Relaxed structures: Pnma SrCO3(100) on P-3m1 HfSe2(0001)

2 cells of SrCO3(100) on 7 of HfSe2(0001), with [011] along [5-4-10]; the film is strained by +2.3% and −2.8% in the plane and +0.1% along its normal. The learned potential PET-MAD placed the film on the substrate, for up to three pairs of terminations. DFT then relaxed up to 6 Å on each side of the interface, with the rest of the substrate held and the rest of the film rigid, and the same atoms of each slab alone.

The strained slab of Pnma SrCO3(100) alone (28 C, 84 O and 28 Sr atoms), relaxed in r2SCAN+rVV10:
140
Lattice="-1.8774 9.7552 0 -7.5095 -6.5034 0 0 0 33.6" pbc="T T F"
O -7.318 -1.651 7.035
O -3.563 1.601 7.035
C -8.162 -0.677 7.065
O -7.75 0.543 7.132
O -5.674 2.34 7.119
C -4.408 2.575 7.065
O -3.995 3.795 7.132
O -1.919 5.592 7.119
Sr -5.42 -0.05 7.881
Sr -1.665 3.202 7.88
Sr -6.179 4.614 8.061
Sr -2.424 7.866 8.061
O -6.76 -4.39 8.748
O -4.691 -2.595 8.747
O -3.005 -1.138 8.748
O -0.937 0.656 8.747
C -7.19 -5.596 8.803
C -3.435 -2.345 8.803
O -8.22 3.178 8.855
O -4.465 6.43 8.855
C -8.147 -0.701 9.979
O -6.89 -0.45 9.982
O -4.815 1.341 9.976
C -4.392 2.551 9.979
O -3.135 2.802 9.982
O -1.06 4.593 9.976
O -5.242 3.527 10.056
O -1.488 6.779 10.056
Sr -6.256 -2.874 10.805
Sr -2.501 0.378 10.805
Sr -7.195 1.989 10.922
Sr -3.441 5.24 10.922
C -7.208 -5.567 11.811
C -3.453 -2.315 11.811
O -4.295 -1.339 11.762
O -0.541 1.913 11.762
O -7.822 4.428 11.803
O -5.754 6.226 11.803
O -4.068 7.68 11.803
O -1.999 9.478 11.803
O -7.209 -1.719 12.933
C -8.095 -0.771 12.881
O -7.722 0.462 12.892
O -3.454 1.532 12.933
O -5.597 2.188 12.887
C -4.34 2.48 12.881
O -3.967 3.714 12.892
O -1.843 5.44 12.887
Sr -6.233 4.677 13.814
Sr -2.479 7.929 13.814
Sr -5.295 -0.201 13.866
Sr -1.54 3.05 13.866
O -8.149 3.157 14.747
O -4.394 6.409 14.747
C -7.156 -5.651 14.798
O -6.784 -4.417 14.787
O -4.657 -2.688 14.792
C -3.401 -2.399 14.798
O -3.029 -1.165 14.787
O -0.903 0.564 14.792
C -8.145 -0.691 15.841
O -6.889 -0.401 15.846
C -4.39 2.561 15.841
O -3.134 2.851 15.846
O -4.759 1.329 15.855
O -5.274 3.507 15.891
O -1.004 4.58 15.855
O -1.519 6.758 15.891
Sr -6.25 -2.888 16.775
Sr -2.495 0.364 16.775
Sr -7.188 1.989 16.824
Sr -3.434 5.241 16.824
O -4.332 -1.369 17.709
O -0.578 1.883 17.709
O -5.697 6.205 17.746
O -1.943 9.457 17.746
C -7.204 -5.568 17.759
C -3.45 -2.317 17.759
O -7.825 4.477 17.751
O -4.07 7.729 17.751
C -8.095 -0.771 18.802
O -7.722 0.462 18.813
O -5.597 2.188 18.807
C -4.34 2.48 18.802
O -3.967 3.714 18.813
O -1.843 5.44 18.807
O -7.209 -1.719 18.853
O -3.454 1.532 18.853
Sr -6.233 4.677 19.735
Sr -2.479 7.929 19.735
Sr -5.295 -0.201 19.787
Sr -1.54 3.05 19.787
C -7.156 -5.651 20.719
O -6.784 -4.417 20.708
O -4.657 -2.688 20.712
C -3.401 -2.399 20.719
O -3.029 -1.165 20.708
O -0.903 0.564 20.712
O -8.149 3.157 20.668
O -4.394 6.409 20.668
C -8.144 -0.693 21.796
O -6.882 -0.454 21.801
O -4.811 1.346 21.808
C -4.389 2.559 21.796
O -3.127 2.798 21.801
O -5.23 3.533 21.843
O -1.057 4.597 21.808
O -1.476 6.785 21.843
Sr -6.256 -2.891 22.679
Sr -2.501 0.36 22.679
Sr -7.195 2.004 22.79
Sr -3.44 5.255 22.79
O -4.296 -1.355 23.548
O -0.541 1.897 23.548
C -7.202 -5.583 23.628
C -3.447 -2.331 23.628
O -7.824 4.422 23.621
O -5.747 6.216 23.633
O -4.069 7.674 23.621
O -1.992 9.468 23.633
O -7.284 -1.703 24.748
O -3.529 1.549 24.748
C -8.13 -0.723 24.799
C -4.375 2.528 24.799
O -7.702 0.482 24.853
O -5.63 2.278 24.864
O -3.947 3.734 24.853
O -1.875 5.53 24.864
Sr -5.247 -0.262 25.53
Sr -1.492 2.99 25.53
Sr -6.356 4.821 25.735
Sr -2.602 8.073 25.735
C -7.229 -5.552 26.548
O -6.818 -4.335 26.471
O -4.738 -2.537 26.495
C -3.474 -2.3 26.548
O -3.063 -1.083 26.471
O -0.983 0.715 26.495
O -8.261 3.231 26.577
O -4.506 6.482 26.577
